Relaxed point defects in Ge4SeS3 (P-1)

Each is one defect in a periodic cell, named by the atoms that it adds and removes. Nearby atoms may have rearranged, and its site needn't be the most stable one. Unless it was free, the lattice is the bulk crystal's, which may come from another functional.

Bi in place of one Ge atom (BiGe31S24Se8, charge -1), relaxed in r2SCAN+rVV10:
64
Lattice="-11.5448 -0.063 -0.0002 -3.5137 2.8246 -10.6598 -3.4232 -11.3331 -0.0014" pbc="T T T"
Bi -6.821 -8.188 -9.545
Ge -12.403 -7.522 -9.36
Ge -16.114 -4.678 -9.377
Ge -13.808 -1.811 -9.423
Ge -8.079 -1.614 -9.432
Ge -5.544 1.311 -9.383
Ge -10.218 -4.617 -9.341
Ge -11.273 1.004 -9.29
S -15.001 -7.962 -9.059
S -9.704 -7.684 -9.143
S -12.581 -5.09 -9.09
S -6.869 -4.998 -9.096
S -10.421 -2.197 -9.08
S -4.612 -2.145 -9.087
S -8.318 0.713 -9.058
S -13.718 0.602 -8.942
S -15.493 -5.141 -7.028
S -9.732 -5.004 -6.986
Se -7.533 -2.107 -6.956
S -5.158 0.715 -7.034
Se -13.306 -2.249 -6.949
S -10.971 0.579 -6.907
Se -6.34 -7.859 -6.788
Se -12.211 -7.836 -6.829
Ge -9.669 -7.419 -6.78
Ge -7.326 -4.666 -6.807
Ge -15.346 -7.55 -6.735
Ge -13.137 -4.781 -6.747
Ge -10.813 -1.828 -6.721
Ge -5.054 -1.685 -6.741
Ge -8.585 0.946 -6.705
Ge -2.806 0.969 -6.55
Ge -8.757 -1.166 -4.122
Ge -9.896 -9.522 -3.999
Ge -7.649 -6.764 -3.967
Ge -11.036 -3.908 -4.026
Ge -5.294 -3.867 -3.978
Ge -3.102 -1.101 -3.952
Ge -15.706 -9.498 -3.939
Ge -13.459 -6.766 -3.948
Se -12.128 -0.729 -3.813
Se -6.294 -0.718 -3.758
Se -10.946 -6.403 -3.702
Se -5.161 -6.371 -3.654
S -8.675 -3.553 -3.693
S -13.354 -9.162 -3.636
S -7.532 -9.167 -3.648
S -2.941 -3.481 -3.62
S -9.185 -0.736 -1.743
S -10.4 -9.232 -1.629
S -4.64 -9.208 -1.562
S -13.839 -6.378 -1.565
S -8.082 -6.364 -1.595
S -11.553 -3.558 -1.63
S -5.824 -3.521 -1.609
S -3.487 -0.681 -1.588
Ge -11.504 -1.203 -1.472
Ge -12.77 -9.652 -1.283
Ge -7.037 -9.603 -1.282
Ge -8.206 -3.948 -1.301
Ge -10.441 -6.839 -1.208
Ge -2.428 -3.893 -1.229
Ge -5.876 -1.116 -1.227
Ge -4.652 -6.796 -1.118

Bi in place of one Ge atom (BiGe31S24Se8, atomic moments summing to 0.6 μB), relaxed in r2SCAN+rVV10:
64
Lattice="-11.5448 -0.063 -0.0002 -3.5137 2.8246 -10.6598 -3.4232 -11.3331 -0.0014" pbc="T T T"
Ge -6.833 -7.385 -9.468
Ge -16.061 -4.623 -9.378
Ge -13.789 -1.778 -9.432
Ge -8.028 -1.747 -9.427
Ge -11.442 1.03 -9.361
Ge -5.675 1.056 -9.387
Ge -12.63 -7.41 -9.328
Ge -10.289 -4.591 -9.301
S -14.968 -7.866 -9.071
S -9.209 -7.852 -9.101
S -6.904 -4.98 -9.086
S -10.41 -2.183 -9.069
S -4.62 -2.15 -9.077
S -13.826 0.634 -9.067
S -8.066 0.661 -9.059
S -12.676 -5.014 -9
Se -6.371 -7.796 -6.971
S -15.568 -5.05 -6.995
S -9.764 -5.05 -6.972
S -10.941 0.613 -6.986
S -5.163 0.644 -7.01
Se -12.123 -7.857 -6.893
Se -13.326 -2.173 -6.917
Se -7.538 -2.162 -6.933
Ge -15.432 -7.441 -6.674
Ge -9.618 -7.447 -6.678
Ge -7.384 -4.683 -6.697
Ge -10.826 -1.78 -6.673
Ge -5.04 -1.752 -6.689
Ge -8.569 0.94 -6.682
Ge -2.801 1.013 -6.686
Ge -13.213 -4.684 -6.622
Ge -9.931 -9.538 -4.057
Ge -7.689 -6.732 -4.05
Ge -15.647 -9.576 -4.001
Ge -13.441 -6.832 -3.986
Ge -11.096 -3.874 -3.993
Ge -5.311 -3.862 -4.014
Ge -8.845 -1.131 -3.979
Ge -3.07 -1.12 -3.982
S -7.577 -9.126 -3.801
Se -5.179 -6.376 -3.763
S -13.288 -9.235 -3.657
Se -10.95 -6.4 -3.745
S -8.73 -3.527 -3.671
S -2.939 -3.514 -3.688
Se -12.12 -0.755 -3.722
Se -6.347 -0.729 -3.74
S -10.369 -9.222 -1.646
S -4.562 -9.154 -1.596
S -13.847 -6.407 -1.607
S -8.101 -6.403 -1.637
S -11.595 -3.577 -1.604
S -5.84 -3.581 -1.622
S -3.492 -0.87 -1.553
S -9.252 -0.743 -1.586
Ge -12.757 -9.668 -1.28
Ge -10.472 -6.821 -1.256
Ge -4.658 -6.745 -1.256
Ge -8.211 -3.982 -1.303
Ge -2.428 -3.926 -1.301
Ge -11.627 -1.175 -1.221
Ge -5.895 -1.201 -1.243
Bi -7.153 -9.562 -1.1

Bi in place of one Ge atom (BiGe71S54Se18, charge +1), relaxed in r2SCAN+rVV10:
144
Lattice="6.8565 8.5384 -10.6589 6.9369 8.5084 10.6612 10.3803 -8.414 -10.661" pbc="T T T"
Ge 14.537 1.173 -17.353
Ge 14.258 -0.9 -14.621
Ge 16.473 1.872 -14.582
Ge 13.086 4.74 -14.632
Ge 18.846 4.773 -14.621
Se 14.391 -3.426 -14.391
Se 13.22 2.216 -14.392
Se 18.986 2.252 -14.378
S 16.622 -0.533 -14.31
S 15.453 5.109 -14.321
S 21.215 5.146 -14.32
S 13.764 -0.587 -12.258
S 12.589 5.058 -12.266
S 18.358 5.085 -12.256
S 11.479 -3.408 -12.238
S 10.305 2.236 -12.24
S 16.072 2.27 -12.223
Ge 11.378 -0.985 -11.957
Ge 10.201 4.657 -11.974
Ge 15.967 4.692 -11.959
Ge 13.699 1.832 -11.901
Ge 12.53 7.473 -11.911
Ge 18.298 7.499 -11.898
Bi 10.543 -7.376 -9.582
Ge 9.302 -1.656 -9.421
Ge 15.101 -1.622 -9.412
Ge 11.634 1.155 -9.354
Ge 17.408 1.172 -9.353
Ge 8.113 3.986 -9.418
Ge 13.894 4.016 -9.413
Ge 19.663 4.011 -9.408
Ge 16.219 6.828 -9.359
Ge 12.868 -4.449 -9.343
Ge 10.461 6.79 -9.329
Ge 21.965 6.783 -9.342
S 10.455 -4.781 -9.068
S 12.732 -2.056 -9.074
S 9.244 0.76 -9.056
S 15.02 0.786 -9.053
S 11.524 3.572 -9.079
S 17.296 3.591 -9.078
S 13.833 6.433 -9.057
S 10.323 9.212 -9.057
S 16.108 9.249 -9.08
S 21.789 9.213 -9.094
S 8.064 6.426 -9.025
S 19.597 6.426 -9.048
S 7.563 -4.965 -7.01
S 6.382 0.69 -7.007
S 12.157 0.733 -6.995
S 5.197 6.325 -6.984
S 10.977 6.377 -6.985
S 16.742 6.403 -6.999
Se 9.793 -2.05 -6.93
Se 8.607 3.596 -6.936
Se 14.379 3.623 -6.929
Se 7.446 9.227 -6.864
Se 13.196 9.275 -6.933
Se 18.968 9.294 -6.926
Ge 9.921 -4.571 -6.673
Ge 6.53 -1.714 -6.71
Ge 12.307 -1.666 -6.703
Ge 8.743 1.069 -6.694
Ge 14.523 1.102 -6.69
Ge 5.349 3.918 -6.711
Ge 11.121 3.969 -6.711
Ge 16.889 4.001 -6.714
Ge 7.562 6.684 -6.651
Ge 13.346 6.752 -6.691
Ge 19.104 6.769 -6.681
Ge 9.974 9.634 -6.679
Ge 15.71 9.66 -6.712
Ge 5.061 1.844 -3.991
Ge 10.826 1.881 -3.961
Ge 9.65 7.536 -3.954
Ge 15.423 7.57 -3.96
Ge 14.26 13.208 -3.992
Ge 8.453 -1.026 -3.948
Ge 14.195 -0.993 -3.95
Ge 16.597 1.927 -3.942
Ge 7.273 4.629 -3.938
Ge 13.044 4.661 -3.935
Ge 18.819 4.72 -3.944
Ge 11.867 10.312 -3.935
Ge 17.646 10.337 -3.948
Se 16.724 -0.603 -3.77
Se 5.208 -0.678 -3.745
Se 10.963 -0.641 -3.724
S 7.417 2.223 -3.654
S 18.972 2.295 -3.683
Se 9.783 5.01 -3.723
Se 15.557 5.043 -3.719
S 17.79 7.933 -3.652
Se 14.382 10.695 -3.725
S 16.629 13.564 -3.678
S 13.195 2.255 -3.647
S 12.016 7.909 -3.649
S 2.29 -0.669 -1.637
S 8.046 -0.624 -1.579
S 13.817 -0.591 -1.581
S 4.539 2.175 -1.61
S 10.323 2.198 -1.596
S 16.091 2.247 -1.566
S 6.862 5.031 -1.573
S 12.639 5.067 -1.571
S 9.158 7.851 -1.593
S 14.927 7.89 -1.594
S 11.464 10.722 -1.572
S 13.748 13.547 -1.611
Ge 2.199 1.753 -1.393
Ge 7.939 1.793 -1.297
Ge 13.681 1.823 -1.294
Ge 6.769 7.456 -1.294
Ge 12.536 7.488 -1.293
Ge 11.341 13.138 -1.304
Ge 13.714 15.924 -1.347
Ge 4.49 4.613 -1.244
Ge 10.267 4.619 -1.238
Ge 16.044 4.686 -1.236
Ge 9.093 10.269 -1.232
Ge 14.873 10.305 -1.239
Ge 5.857 1.142 1.243
Ge 11.621 1.154 1.241
Ge 10.474 6.799 1.236
Ge 8.208 3.94 1.297
Ge 13.965 3.977 1.295
Ge 12.801 9.615 1.295
S 5.814 3.549 1.602
S 11.582 3.571 1.601
S 8.102 6.359 1.566
S 13.872 6.392 1.58
S 10.414 9.215 1.591
S 12.69 12.037 1.577
S 2.959 3.498 3.675
S 8.721 3.522 3.658
Se 5.194 6.383 3.731
Se 10.957 6.408 3.726
S 7.557 9.162 3.663
Se 9.777 12.046 3.737
Ge 7.707 6.757 3.93
Ge 5.329 3.863 3.973
Ge 11.09 3.886 3.97
Ge 9.923 9.523 3.955
Ge 9.647 7.422 6.648

Bi in place of one Ge atom (BiGe31S24Se8, charge +1), loosely relaxed in HSE06:
64
Lattice="-11.5448 -0.063 -0.0002 -3.5137 2.8246 -10.6598 -3.4232 -11.3331 -0.0014" pbc="T T T"
Bi -6.778 -7.453 -9.557
Ge -12.645 -7.41 -9.439
Ge -15.986 -4.594 -9.352
Ge -10.29 -4.604 -9.377
Ge -13.779 -1.765 -9.417
Ge -8.028 -1.768 -9.425
Ge -11.446 1.045 -9.33
Ge -5.719 1.001 -9.349
S -9.313 -7.913 -9.065
S -12.666 -5.018 -9.053
S -6.845 -4.891 -9.06
S -10.389 -2.2 -9.065
S -15.025 -7.878 -9.023
S -4.588 -2.147 -9.043
S -8.085 0.627 -9.047
S -13.833 0.65 -9.015
Se -12.15 -7.841 -6.951
S -15.521 -5.07 -6.993
S -9.757 -5.055 -7.025
S -10.937 0.599 -6.991
S -5.172 0.622 -6.991
Se -6.357 -7.823 -6.857
Se -13.3 -2.18 -6.934
Se -7.535 -2.166 -6.929
Ge -9.661 -7.436 -6.672
Ge -13.16 -4.701 -6.685
Ge -7.405 -4.675 -6.669
Ge -10.802 -1.799 -6.696
Ge -5.039 -1.767 -6.668
Ge -8.578 0.971 -6.685
Ge -2.811 0.965 -6.652
Ge -15.384 -7.455 -6.647
Ge -15.68 -9.564 -3.953
Ge -9.887 -9.554 -3.987
Ge -13.445 -6.778 -3.969
Ge -11.062 -3.888 -3.998
Ge -5.315 -3.863 -3.971
Ge -8.806 -1.165 -4.032
Ge -3.094 -1.104 -3.97
Ge -7.681 -6.778 -3.945
Se -12.121 -0.758 -3.761
S -13.311 -9.191 -3.678
Se -10.947 -6.402 -3.737
Se -5.181 -6.384 -3.72
S -8.699 -3.547 -3.672
S -2.951 -3.492 -3.66
Se -6.324 -0.737 -3.739
S -7.538 -9.174 -3.635
S -9.25 -0.732 -1.67
S -10.438 -9.22 -1.62
S -4.65 -9.186 -1.578
S -13.871 -6.395 -1.606
S -8.107 -6.372 -1.59
S -11.589 -3.549 -1.629
S -5.816 -3.546 -1.612
S -3.492 -0.7 -1.605
Ge -12.776 -9.66 -1.392
Ge -7.043 -9.631 -1.29
Ge -8.197 -3.954 -1.306
Ge -2.44 -3.921 -1.311
Ge -11.616 -1.182 -1.337
Ge -10.475 -6.801 -1.248
Ge -4.695 -6.761 -1.237
Ge -5.865 -1.147 -1.245

Bi in place of one Ge atom (BiGe31S24Se8, charge -1), relaxed in HSE06:
64
Lattice="-11.5448 -0.063 -0.0002 -3.5137 2.8246 -10.6598 -3.4232 -11.3331 -0.0014" pbc="T T T"
Bi -6.821 -8.207 -9.519
Ge -16.125 -4.663 -9.368
Ge -13.806 -1.801 -9.409
Ge -8.089 -1.614 -9.415
Ge -5.556 1.316 -9.377
Ge -12.423 -7.533 -9.347
Ge -10.231 -4.628 -9.327
Ge -11.277 0.997 -9.271
S -9.708 -7.684 -9.141
S -12.592 -5.092 -9.087
S -6.88 -4.962 -9.102
S -10.423 -2.2 -9.069
S -4.607 -2.142 -9.08
S -8.33 0.716 -9.059
S -14.985 -7.968 -9.047
S -13.715 0.611 -8.923
S -15.5 -5.141 -7.034
S -9.741 -4.992 -6.986
S -5.148 0.724 -7.036
Se -13.312 -2.243 -6.943
Se -7.541 -2.097 -6.949
S -10.975 0.577 -6.903
Se -6.34 -7.864 -6.8
Se -12.217 -7.829 -6.821
Ge -9.679 -7.406 -6.781
Ge -13.149 -4.777 -6.752
Ge -7.337 -4.655 -6.812
Ge -15.349 -7.542 -6.728
Ge -10.814 -1.827 -6.711
Ge -5.061 -1.672 -6.739
Ge -8.596 0.949 -6.718
Ge -2.805 0.974 -6.544
Ge -8.751 -1.174 -4.114
Ge -9.884 -9.528 -4.009
Ge -7.639 -6.773 -3.977
Ge -11.031 -3.906 -4.021
Ge -5.286 -3.87 -3.972
Ge -3.107 -1.109 -3.958
Ge -15.703 -9.492 -3.943
Ge -13.454 -6.772 -3.95
Se -12.13 -0.723 -3.808
Se -6.287 -0.719 -3.762
Se -10.937 -6.405 -3.713
Se -5.15 -6.376 -3.663
S -8.671 -3.554 -3.688
S -13.351 -9.162 -3.634
S -7.526 -9.171 -3.646
S -2.936 -3.486 -3.614
S -9.187 -0.741 -1.749
S -10.395 -9.231 -1.647
S -4.645 -9.213 -1.572
S -13.839 -6.381 -1.573
S -8.079 -6.368 -1.607
S -11.549 -3.558 -1.64
S -5.816 -3.528 -1.616
S -3.485 -0.684 -1.598
Ge -11.495 -1.206 -1.474
Ge -12.76 -9.662 -1.294
Ge -7.035 -9.61 -1.284
Ge -8.192 -3.955 -1.308
Ge -10.433 -6.839 -1.226
Ge -2.421 -3.904 -1.239
Ge -5.864 -1.127 -1.237
Ge -4.649 -6.799 -1.134
